Relaxed surfaces of Hf3GeN (Cmcm)

Miller indices refer to the conventional cell with roughly a = 3.4 Å, b = 11.0 Å, c = 8.6 Å. A slab's termination, or an adsorbate's site, needn't be the most stable one. Unless it was free, the lattice is the bulk crystal's, which may come from another functional.

A (130) slab with O added as an adsorbate (Ge8Hf24N8O), relaxed in RPBE with the first 20 atoms held:
41
Lattice="7.6356 0 0 0 8.6148 0 0 0 23.8141" pbc="T T F"
Ge 2.036 6.461 6.078
Hf 4.685 6.461 6.585
Hf 7.353 4.823 6.678
Hf 7.353 8.1 6.678
Ge 0.731 2.154 6.839
N 5.166 4.311 6.862
N 5.166 8.611 6.862
Hf 2.985 0.47 7.2
Hf 2.985 3.838 7.2
Hf 5.635 2.154 7.338
Ge 7.346 6.461 8.807
Hf 2.473 6.461 8.958
Hf 5.144 4.752 9.181
Hf 5.144 8.171 9.181
N 2.898 0.013 9.414
N 2.898 4.294 9.414
Hf 0.683 0.489 9.578
Hf 0.683 3.818 9.578
Hf 3.405 2.154 9.838
Ge 6.149 2.154 9.969
Ge 4.988 6.461 11.355
Hf 0.09 6.461 11.473
Hf 2.811 4.807 11.716
Hf 2.811 8.115 11.715
N 0.588 4.321 11.895
N 0.588 8.601 11.895
Hf 5.974 0.468 12.149
Hf 5.974 3.839 12.149
Hf 1.006 2.154 12.33
Ge 3.75 2.154 12.51
Hf 5.506 6.461 13.979
Hf 0.545 4.77 14.11
Hf 0.545 8.152 14.109
N 6.016 4.327 14.414
N 6.016 8.595 14.415
Ge 2.776 6.461 14.489
Hf 3.794 0.545 14.687
Hf 3.794 3.763 14.687
Hf 6.46 2.154 14.775
Ge 1.422 2.154 15.2
O 4.638 2.154 15.771

A (130) slab with O added as an adsorbate (Ge8Hf24N8O), relaxed in RPBE with the first 20 atoms held:
41
Lattice="7.6356 0 0 0 8.6148 0 0 0 23.8141" pbc="T T F"
Ge 2.036 6.461 6.078
Hf 4.685 6.461 6.585
Hf 7.353 4.823 6.678
Hf 7.353 8.1 6.678
Ge 0.731 2.154 6.839
N 5.166 4.311 6.862
N 5.166 8.611 6.862
Hf 2.985 0.47 7.2
Hf 2.985 3.838 7.2
Hf 5.635 2.154 7.338
Ge 7.346 6.461 8.807
Hf 2.473 6.461 8.958
Hf 5.144 4.752 9.181
Hf 5.144 8.171 9.181
N 2.898 0.013 9.414
N 2.898 4.294 9.414
Hf 0.683 0.489 9.578
Hf 0.683 3.818 9.578
Hf 3.405 2.154 9.838
Ge 6.149 2.154 9.969
Ge 4.973 6.461 11.359
Hf 0.085 6.461 11.48
Hf 2.791 4.791 11.728
Hf 2.791 8.131 11.728
N 0.588 4.312 11.927
N 0.588 8.61 11.927
Hf 5.983 0.436 12.139
Hf 5.982 3.872 12.139
Hf 1.012 2.154 12.359
Ge 3.773 2.154 12.498
Hf 5.516 6.461 14.039
Hf 0.469 4.826 14.208
Hf 0.469 8.096 14.208
N 5.863 0.089 14.413
N 5.863 4.218 14.413
Ge 2.798 6.461 14.372
Hf 3.734 0.508 14.624
Hf 3.734 3.799 14.624
Hf 6.401 2.154 14.728
Ge 1.421 2.154 15.218
O 7.276 6.461 15.214
